Relaxed point defects in MgHf5TaTiN10 (Cm)

Each is one defect in a periodic cell, named by the atoms that it adds and removes. Nearby atoms may have rearranged, and its site needn't be the most stable one. Unless it was free, the lattice is the bulk crystal's, which may come from another functional.

One interstitial He atom (HeHf25Mg5N50Ta5Ti5), relaxed in r2SCAN with the lattice free:
91
Lattice="-5.1587 -7.7005 -0.0402 5.1586 -7.7005 0.0401 -4.722 0.0001 13.2943" pbc="T T T"
Hf -1.482 -12.312 0.749
Hf -1.482 -6.161 0.749
Hf -1.501 -3.086 0.728
Hf -1.484 -9.236 0.759
Hf 3.658 -7.686 0.768
N -2.88 -10.776 1.136
N -2.88 -7.696 1.136
N -2.873 -4.621 1.147
N 2.286 -9.236 1.185
N 2.286 -6.151 1.187
Mg -4.28 -9.236 1.822
Mg 1 -10.777 2.121
Mg 1 -7.696 2.12
Mg -4.168 -6.162 2.067
Mg 0.99 -4.61 2.107
N -0.368 -12.318 2.641
N -5.559 -7.691 2.583
N -0.368 -6.154 2.641
N -0.401 -3.081 2.623
N -0.371 -9.236 2.653
He -3.774 -9.236 3.473
N -2.439 -13.854 4.217
N -2.439 -4.618 4.217
N -2.443 -1.536 4.212
Ta -1.133 -12.326 4.346
N -2.398 -10.791 4.264
Ta -6.308 -7.697 4.291
N -2.398 -7.681 4.264
Ta -1.133 -6.147 4.346
Ta -1.15 -3.075 4.331
Ta -1.117 -9.236 4.366
N 0.086 -10.777 5.435
N -5.097 -9.236 5.397
N 0.086 -7.695 5.435
N -5.087 -6.16 5.385
N 0.072 -4.612 5.425
Hf -3.612 -10.781 5.943
Hf -3.612 -7.691 5.943
Hf -3.61 -4.614 5.93
Hf 1.554 -9.236 5.973
Hf 1.549 -6.158 5.971
N -2.292 -12.32 6.811
N -2.291 -9.236 6.81
N -7.45 -7.694 6.759
N -2.292 -6.152 6.811
N -2.291 -3.078 6.799
Ti -0.972 -10.776 7.505
Ti -6.128 -9.236 7.451
Ti -0.972 -7.696 7.505
Ti -6.133 -6.153 7.461
Ti -0.974 -4.619 7.501
N -4.704 -10.777 7.967
N 0.455 -9.236 8.004
N -4.704 -7.695 7.967
N 0.454 -6.155 8.004
N -4.705 -4.616 7.964
Hf -3.444 -12.318 8.869
Hf -3.444 -9.236 8.869
Hf 1.715 -7.697 8.906
Hf -3.444 -6.154 8.869
Hf -3.444 -3.075 8.866
N -7.04 -9.236 9.229
N -7.039 -6.158 9.233
N -1.881 -10.776 9.275
N -1.881 -7.696 9.275
N -1.881 -4.614 9.273
N -4.476 -12.315 10.632
N -4.475 -9.236 10.632
N -4.476 -6.157 10.632
N -4.479 -3.074 10.627
Hf -5.983 -10.774 10.708
Hf -5.983 -7.698 10.708
N 0.68 -7.698 10.667
Hf -5.985 -4.619 10.721
Hf -0.832 -9.236 10.754
Hf -0.827 -6.153 10.761
N -7.114 -9.236 11.943
N -7.118 -6.156 11.945
N -1.963 -10.776 11.987
N -1.963 -7.696 11.987
N -1.959 -4.616 11.985
Hf -3.447 -12.316 12.524
Hf -3.448 -9.236 12.528
Hf -8.592 -7.687 12.462
Hf -3.447 -6.156 12.524
Hf -3.433 -3.084 12.503
N -4.815 -13.854 13.207
N -4.812 -10.775 13.226
N -4.812 -7.697 13.226
N -4.815 -4.619 13.207
N -4.81 -1.536 13.21
